Relaxed point defects in GaSb (F-43m)

Each is one defect in a periodic cell, named by the atoms that it adds and removes. Nearby atoms may have rearranged, and its site needn't be the most stable one. Unless it was free, the lattice is the bulk crystal's, which may come from another functional.

Li in place of one Ga atom (Ga63LiSb64, charge -2), relaxed in r2SCAN+rVV10:
128
Lattice="-12.207 0 12.207 0 12.207 12.207 -12.207 12.207 0" pbc="T T T"
Sb -10.692 10.69 4.541
Sb -13.739 13.734 4.549
Sb -4.576 4.586 4.578
Sb -7.632 7.643 4.574
Ga -6.1 6.119 6.105
Ga -9.175 9.178 6.087
Ga -12.212 12.207 6.076
Ga -15.247 15.252 6.094
Sb -7.628 4.586 7.63
Sb -10.682 7.631 7.624
Sb -4.57 7.646 7.636
Sb -13.731 10.686 7.624
Sb -7.629 10.683 7.626
Sb -16.788 13.736 7.625
Sb -10.686 13.732 7.621
Sb -13.735 16.791 7.628
Ga -9.166 6.102 9.165
Ga -12.211 9.153 9.152
Ga -6.089 9.18 9.174
Ga -15.262 12.204 9.151
Ga -9.152 12.214 9.151
Ga -18.318 15.253 9.165
Ga -12.203 15.262 9.151
Ga -15.238 18.335 9.173
Sb -10.679 4.561 10.679
Sb -13.729 7.626 10.684
Sb -7.626 7.632 10.681
Sb -16.788 10.686 10.682
Sb -10.68 10.684 10.68
Sb -4.545 10.69 10.69
Sb -19.861 13.735 10.674
Sb -13.733 13.736 10.679
Sb -7.623 13.732 10.687
Sb -16.784 16.793 10.677
Sb -10.684 16.794 10.683
Sb -13.725 19.879 10.689
Ga -12.207 6.08 12.206
Ga -15.26 9.153 12.202
Ga -9.153 9.153 12.211
Ga -18.335 12.208 12.201
Ga -12.207 12.207 12.207
Ga -6.077 12.208 12.212
Ga -15.261 15.263 12.21
Ga -9.152 15.263 12.203
Ga -18.323 18.295 12.214
Ga -12.206 18.337 12.207
Li -12.212 24.301 12.2
Ga -21.396 15.226 12.253
Ga -15.252 21.375 12.275
Sb -13.734 4.561 13.734
Sb -16.788 7.631 13.732
Sb -10.684 7.626 13.729
Sb -19.87 10.69 13.721
Sb -13.733 10.683 13.734
Sb -7.625 10.687 13.731
Sb -22.964 13.682 13.653
Sb -16.789 13.731 13.727
Sb -10.68 13.736 13.734
Sb -4.55 13.736 13.74
Sb -19.845 16.773 13.721
Sb -13.729 16.794 13.73
Sb -7.628 16.792 13.736
Sb -16.804 19.818 13.727
Sb -10.686 19.878 13.726
Sb -13.727 22.919 13.719
Ga -15.247 6.102 15.248
Ga -18.325 9.178 15.239
Ga -21.407 12.272 15.212
Ga -24.365 15.224 15.221
Ga -6.094 15.253 15.249
Ga -9.172 18.334 15.242
Ga -12.277 21.378 15.245
Ga -12.202 9.153 15.261
Ga -15.261 12.213 15.263
Ga -9.152 12.205 15.263
Ga -18.322 15.255 15.261
Ga -12.21 15.263 15.262
Ga -21.364 18.293 15.255
Ga -15.266 18.312 15.265
Ga -18.312 21.35 15.26
Ga -15.257 24.354 15.257
Sb -13.732 7.632 16.789
Sb -16.786 10.683 16.785
Sb -10.683 10.687 16.789
Sb -19.842 13.717 16.777
Sb -13.726 13.732 16.792
Sb -7.625 13.737 16.789
Sb -22.898 16.773 16.773
Sb -16.785 16.776 16.784
Sb -10.677 16.792 16.786
Sb -19.841 19.828 16.779
Sb -13.727 19.82 16.8
Sb -16.798 22.882 16.796
Ga -15.238 9.18 18.326
Ga -18.313 12.219 18.308
Ga -12.201 12.208 18.338
Ga -21.358 15.255 18.296
Ga -15.263 15.256 18.322
Ga -9.165 15.253 18.321
Ga -24.404 18.295 18.297
Ga -18.311 18.303 18.309
Ga -12.217 18.297 18.321
Ga -21.36 21.35 18.309
Ga -15.26 21.351 18.31
Ga -18.31 24.401 18.31
Sb -16.782 13.718 19.839
Sb -19.836 16.776 19.835
Sb -13.722 16.774 19.845
Sb -22.893 19.819 19.817
Sb -16.781 19.829 19.84
Sb -19.823 22.882 19.822
Sb -13.723 10.691 19.871
Sb -10.674 13.736 19.865
Ga -15.218 12.274 21.404
Ga -12.257 15.228 21.398
Ga -18.3 15.255 21.358
Ga -21.355 18.312 21.354
Ga -15.257 18.295 21.363
Ga -24.344 21.376 21.372
Ga -18.31 21.351 21.36
Ga -21.361 24.354 21.363
Sb -16.776 16.774 22.898
Sb -19.819 19.819 22.892
Sb -22.897 22.92 22.894
Sb -13.66 13.682 22.964
Ga -21.372 21.376 24.344
Ga -15.225 15.229 24.365
Ga -18.299 18.297 24.404
